Relaxed surfaces of Pb2S5 (C2)

Miller indices refer to the conventional cell with roughly a = 20.1 Å, b = 4.1 Å, c = 4.3 Å, beta = 102.3°. A slab's termination, or an adsorbate's site, needn't be the most stable one. Unless it was free, the lattice is the bulk crystal's, which may come from another functional.

A (100) slab (4 Pb and 10 S atoms), relaxed in r2SCAN+rVV10 with the first 7 atoms held:
14
Lattice="4.1632 0 0 0 4.2912 0 0 0 31.522" pbc="T T F"
S 2.123 3.65 12.844
S 3.38 2.206 13.612
S 2.123 0.763 14.381
Pb 0.022 0.04 17.141
S 2.179 2.25 17.33
S 0.098 0.078 19.826
Pb 2.103 2.288 20.015
Pb 2.176 2.402 7.227
S 0.099 0.065 7.447
S 2.188 2.214 9.884
Pb 0.07 0.25 10.115
S 0.048 1.534 22.795
S 1.321 0.083 23.535
S 0.094 2.932 24.324

A (201) slab (16 Pb and 40 S atoms), relaxed in r2SCAN+rVV10:
56
Lattice="4.1632 0 0 0 23.7363 0 0 0 28.7838" pbc="T T F"
S 1.866 0.307 7.389
Pb 2.173 3.984 7.725
Pb 0.043 15.864 7.729
S 0.401 23.702 8.637
S 2.177 6.319 8.917
S 0.04 18.166 8.927
S 0.263 21.59 8.897
S 1.749 11.815 8.988
S 2.072 9.866 9.152
S 0.097 3.178 9.319
S 2.128 15.001 9.305
Pb 0.067 5.632 10.61
Pb 2.099 17.436 10.627
S 1.402 21.422 10.597
S 3.322 9.593 10.818
Pb 0.001 13.305 11.045
Pb 2.21 1.654 11.125
S 0.135 21.298 12.244
S 0.042 15.749 12.299
S 2.208 4 12.423
S 2.091 9.341 12.473
S 0.081 19.262 12.667
S 0.13 0.805 12.847
S 2.145 7.293 12.833
S 2.106 12.616 12.842
Pb 2.086 15.032 14.081
Pb 0.109 3.173 14.175
S 1.326 19.072 14.313
S 3.407 7.135 14.471
Pb 2.191 23.034 14.609
Pb 0.005 11.175 14.703
S 2.212 1.665 15.936
S 0.024 13.591 15.942
S 0.063 18.913 15.951
S 2.163 6.944 16.117
S 0.009 16.866 16.311
S 0.127 22.207 16.361
S 2.217 4.909 16.54
S 2.124 10.458 16.484
Pb 0.128 0.816 17.659
Pb 2.083 12.902 17.739
S 1.241 16.614 17.966
S 3.483 4.785 18.187
Pb 0.017 8.771 18.157
Pb 2.148 20.575 18.174
S 0.046 11.206 19.479
S 2.179 23.028 19.465
S 4.154 16.341 19.631
S 3.83 14.392 19.796
S 2.344 4.617 19.887
S 2.122 8.041 19.857
S 0.095 19.888 19.867
S 2.483 2.505 20.147
Pb 2.125 10.343 21.055
Pb 0.091 22.223 21.059
S 3.948 2.164 21.395

A (201) slab (16 Pb and 40 S atoms), relaxed in r2SCAN+rVV10:
56
Lattice="4.1632 0 0 0 23.7363 0 0 0 28.7838" pbc="T T F"
S 1.963 0.245 7.457
Pb 2.207 3.968 7.715
Pb 0.002 15.904 7.719
S 0.415 23.693 8.627
S 2.206 6.306 8.897
S 0.003 18.192 8.942
S 0.232 21.579 8.89
S 1.764 11.842 9.01
S 2.086 9.888 9.169
S 0.131 3.167 9.309
S 2.085 15.023 9.28
Pb 0.095 5.625 10.596
Pb 2.064 17.435 10.639
S 1.381 21.405 10.579
S 3.332 9.607 10.83
Pb 4.119 13.297 11.028
Pb 2.24 1.648 11.128
S 0.121 21.3 12.237
S 0.006 15.748 12.303
S 2.234 3.998 12.417
S 2.099 9.338 12.482
S 0.067 19.27 12.675
S 2.154 7.289 12.826
S 2.063 12.604 12.832
S 0.159 0.809 12.854
Pb 2.053 15.017 14.082
Pb 0.129 3.179 14.177
S 1.324 19.087 14.314
S 3.406 7.12 14.469
Pb 2.211 23.028 14.606
Pb 4.134 11.19 14.702
S 2.241 1.662 15.93
S 4.145 13.603 15.951
S 0.072 18.918 15.958
S 2.149 6.937 16.108
S 0.017 16.868 16.302
S 0.152 22.209 16.367
S 2.203 4.907 16.547
S 2.088 10.459 16.481
Pb 0.158 0.823 17.656
Pb 2.037 12.909 17.755
S 1.251 16.6 17.954
Pb 4.145 8.772 18.145
S 3.463 4.802 18.205
Pb 2.176 20.582 18.188
S 0.004 11.184 19.503
S 2.212 23.039 19.475
S 0.004 16.319 19.614
S 2.085 8.015 19.842
S 3.845 14.365 19.774
S 2.314 4.628 19.894
S 0.124 19.901 19.887
S 2.497 2.514 20.157
Pb 2.084 10.303 21.065
Pb 0.125 22.239 21.069
S 4.044 2.226 21.327

A (510) slab (8 Pb and 20 S atoms), relaxed in r2SCAN+rVV10 with the first 11 atoms held:
28
Lattice="4.2912 0 0 -2.0847 14.3861 0 0 0 26.558" pbc="T T F"
S -0.641 7.802 11.3
S 2.25 13.87 11.71
S 2.163 2.713 12.079
S 0.763 8.863 12.411
S 2.206 7.423 12.723
Pb 0.04 12.289 12.958
Pb 0.081 1.392 13.6
S -0.641 4.79 14.174
S 2.25 10.858 14.584
S 0.078 14.087 14.953
S 0.763 5.851 15.285
Pb 2.178 3.821 7.553
S -0.629 10.776 8.367
S 0.031 2.549 8.794
S 2.168 5.706 9.273
S 0.797 11.887 9.361
S 2.233 10.464 9.802
Pb 2.166 0.843 10.243
Pb 0.074 4.596 10.746
S 2.203 4.424 15.599
Pb 0.049 9.07 15.888
Pb 2.261 12.75 16.401
S 3.829 1.782 17.153
S 2.246 7.882 17.349
S 0.089 11.049 17.874
S 0.961 2.582 18.414
S 2.391 1.117 18.477
Pb 2.232 9.733 19.086

A (310) slab (8 Pb and 20 S atoms), relaxed in r2SCAN+rVV10 with the first 10 atoms held:
28
Lattice="4.2912 0 0 -2.0847 11.7316 0 0 0 28.7934" pbc="T T F"
S 2.206 4.392 12.207
S 0.078 11.4 12.736
S 2.25 8.178 13.17
S 3.65 2.195 14.259
Pb 2.288 10.492 14.535
Pb 0.04 6.951 14.767
S 0.763 3.496 15.077
S 2.206 2.176 15.731
S 0.078 9.184 16.261
S 2.25 5.962 16.694
S -0.657 6.597 7.177
S 0.767 7.925 7.853
Pb 0.104 11.408 8.079
S 2.203 6.664 8.643
S 2.172 1.919 9.309
S 2.254 10.483 9.599
S -0.651 4.429 10.712
Pb 0.082 1.184 11.004
Pb 0.065 9.135 11.395
S 0.758 5.702 11.553
S 1.547 11.688 17.881
Pb 2.265 8.246 18
Pb 0.077 4.513 18.391
S 0.753 1.121 18.868
S 0.107 11.469 19.335
S 0.099 6.919 19.817
S 2.266 3.736 20.097
Pb 2.247 5.96 21.327
